Relaxed structures: Hf2As

Films of Hf2As with (10-10) faces were cut to different thicknesses. Each has the bulk's composition, and bare surfaces. The in-plane lattice was held at the bulk's, and all atoms relaxed.

Hf2As (P-62m), relaxed in PBEsol:
{"group": "P-62m", "cell": {"a": 7.202, "c": 3.734}, "sites": [["As", "1b", 0, 0, 0.5], ["As", "2c", "1/3", "2/3", 0], ["Hf", "3f", 0, 0.2561, 0], ["Hf", "3g", 0, 0.5909, 0.5]]}

Hf2As (P-62m), relaxed in r2SCAN+SOC:
{"group": "P-62m", "cell": {"a": 7.253, "c": 3.756}, "sites": [["As", "1a", 0, 0, 0], ["As", "2d", "1/3", "2/3", 0.5], ["Hf", "3f", 0, 0.5919, 0], ["Hf", "3g", 0, 0.2558, 0.5]]}

The (10-10) surface of Hf2As (P-62m), 6.2 Å film, relaxed in r2SCAN:
9
Lattice="7.2511 0 0 0 3.7651 0 0 0 18.1055" pbc="T T F"
Hf 5.193 0 6.76
As 0.035 1.883 7.059
Hf 2.722 1.883 7.253
Hf 0.698 0 9.053
As 3.439 0 9.053
Hf 5.34 1.883 9.053
Hf 2.722 1.883 10.853
As 0.035 1.883 11.047
Hf 5.193 0 11.346

The (10-10) surface of Hf2As (P-62m), 6.2 Å film, relaxed in PBEsol:
9
Lattice="7.2017 0 0 0 3.7345 0 0 0 18.1055" pbc="T T F"
Hf 5.152 0 6.776
As 0.03 1.867 7.067
Hf 2.698 1.867 7.274
Hf 0.706 0 9.053
As 3.43 0 9.053
Hf 5.312 1.867 9.053
Hf 2.698 1.867 10.831
As 0.03 1.867 11.038
Hf 5.152 0 11.329

The (10-10) surface of Hf2As (P-62m), 6.2 Å film, relaxed in r2SCAN+SOC:
9
Lattice="7.2537 0 0 0 3.7554 0 0 0 18.1055" pbc="T T F"
Hf 5.198 0 6.76
As 0.035 1.878 7.058
Hf 2.721 1.878 7.254
Hf 0.697 0 9.053
As 3.44 0 9.053
Hf 5.343 1.878 9.053
Hf 2.721 1.878 10.851
As 0.035 1.878 11.047
Hf 5.198 0 11.346

The (10-10) surface of Hf2As (P-62m), 12.5 Å film, relaxed in r2SCAN:
18
Lattice="7.2511 0 0 0 3.7651 0 0 0 24.3471" pbc="T T F"
Hf 5.193 0 6.711
As 0.017 1.883 7.061
Hf 2.7 1.883 7.15
As 3.451 0 8.859
Hf 0.68 0 9.077
Hf 5.365 1.883 9.073
Hf 2.775 1.883 10.637
As 0.047 1.883 11.08
Hf 5.151 0 11.594
Hf 1.526 0 12.753
As 3.673 1.883 13.267
Hf 6.4 1.883 13.71
Hf 4.305 0 15.27
Hf 1.74 1.883 15.274
As 7.076 0 15.488
Hf 6.326 1.883 17.197
As 3.643 1.883 17.286
Hf 1.567 0 17.636

The (10-10) surface of Hf2As (P-62m), 12.5 Å film, relaxed in PBEsol:
18
Lattice="7.2017 0 0 0 3.7345 0 0 0 24.3471" pbc="T T F"
Hf 5.149 0 6.749
As 0.009 1.867 7.091
Hf 2.673 1.867 7.19
As 3.436 0 8.886
Hf 0.679 0 9.099
Hf 5.337 1.867 9.095
Hf 2.758 1.867 10.653
As 0.045 1.867 11.088
Hf 5.121 0 11.606
Hf 1.52 0 12.742
As 3.646 1.867 13.259
Hf 6.359 1.867 13.694
Hf 4.28 0 15.248
Hf 1.736 1.867 15.252
As 7.036 0 15.461
Hf 6.274 1.867 17.157
As 3.61 1.867 17.256
Hf 1.548 0 17.598

The (10-10) surface of Hf2As (P-62m), 12.5 Å film, relaxed in r2SCAN+SOC:
18
Lattice="7.2537 0 0 0 3.7554 0 0 0 24.3471" pbc="T T F"
Hf 5.197 0 6.71
As 0.016 1.878 7.061
Hf 2.7 1.878 7.143
As 3.451 0 8.855
Hf 0.679 0 9.078
Hf 5.368 1.878 9.075
Hf 2.775 1.878 10.635
As 0.047 1.878 11.082
Hf 5.155 0 11.598
Hf 1.529 0 12.749
As 3.673 1.878 13.265
Hf 6.402 1.878 13.713
Hf 4.305 0 15.269
Hf 1.742 1.878 15.273
As 7.078 0 15.493
Hf 6.327 1.878 17.204
As 3.643 1.878 17.287
Hf 1.57 0 17.638

The (10-10) surface of Hf2As (P-62m), 18.7 Å film, relaxed in r2SCAN:
27
Lattice="7.2511 0 0 0 3.7651 0 0 0 30.5888" pbc="T T F"
Hf 5.202 0 6.693
As 0.025 1.883 7.056
Hf 2.706 1.883 7.101
As 3.436 0 8.812
Hf 0.67 0 9.088
Hf 5.362 1.883 9.054
Hf 2.774 1.883 10.599
As 0.044 1.883 11.08
Hf 5.147 0 11.583
Hf 1.501 0 12.745
As 3.627 1.883 13.225
Hf 6.33 1.883 13.669
Hf 4.294 0 15.294
As 7.232 0 15.294
Hf 1.837 1.883 15.294
Hf 6.33 1.883 16.92
As 3.627 1.883 17.364
Hf 1.501 0 17.844
Hf 5.147 0 19.005
As 0.044 1.883 19.509
Hf 2.774 1.883 19.989
Hf 0.67 0 21.501
Hf 5.362 1.883 21.535
As 3.436 0 21.776
As 0.025 1.883 23.533
Hf 2.706 1.883 23.488
Hf 5.202 0 23.896

The (10-10) surface of Hf2As (P-62m), 18.7 Å film, relaxed in PBEsol:
27
Lattice="7.2017 0 0 0 3.7345 0 0 0 30.5888" pbc="T T F"
Hf 5.16 0 6.753
As 0.018 1.867 7.11
Hf 2.679 1.867 7.161
As 3.419 0 8.862
Hf 0.667 0 9.134
Hf 5.331 1.867 9.098
Hf 2.756 1.867 10.638
As 0.041 1.867 11.108
Hf 5.114 0 11.612
Hf 1.491 0 12.756
As 3.605 1.867 13.237
Hf 6.289 1.867 13.676
Hf 4.264 0 15.294
As 7.183 0 15.294
Hf 1.831 1.867 15.294
Hf 6.289 1.867 16.913
As 3.605 1.867 17.351
Hf 1.491 0 17.833
Hf 5.114 0 18.977
As 0.041 1.867 19.481
Hf 2.756 1.867 19.95
Hf 0.667 0 21.455
Hf 5.331 1.867 21.491
As 3.419 0 21.726
Hf 2.679 1.867 23.428
As 0.018 1.867 23.479
Hf 5.16 0 23.836

The (10-10) surface of Hf2As (P-62m), 18.7 Å film, relaxed in r2SCAN+SOC:
27
Lattice="7.2537 0 0 0 3.7554 0 0 0 30.5888" pbc="T T F"
Hf 5.204 0 6.693
As 0.023 1.878 7.055
Hf 2.704 1.878 7.097
As 3.437 0 8.811
Hf 0.67 0 9.086
Hf 5.364 1.878 9.057
Hf 2.775 1.878 10.599
As 0.045 1.878 11.08
Hf 5.147 0 11.585
Hf 1.503 0 12.745
As 3.63 1.878 13.224
Hf 6.334 1.878 13.667
Hf 4.298 0 15.294
As 7.234 0 15.294
Hf 1.839 1.878 15.294
Hf 6.334 1.878 16.921
As 3.63 1.878 17.365
Hf 1.503 0 17.844
Hf 5.147 0 19.004
As 0.045 1.878 19.509
Hf 2.775 1.878 19.99
Hf 0.67 0 21.503
Hf 5.364 1.878 21.532
As 3.437 0 21.777
As 0.023 1.878 23.534
Hf 2.704 1.878 23.491
Hf 5.204 0 23.896
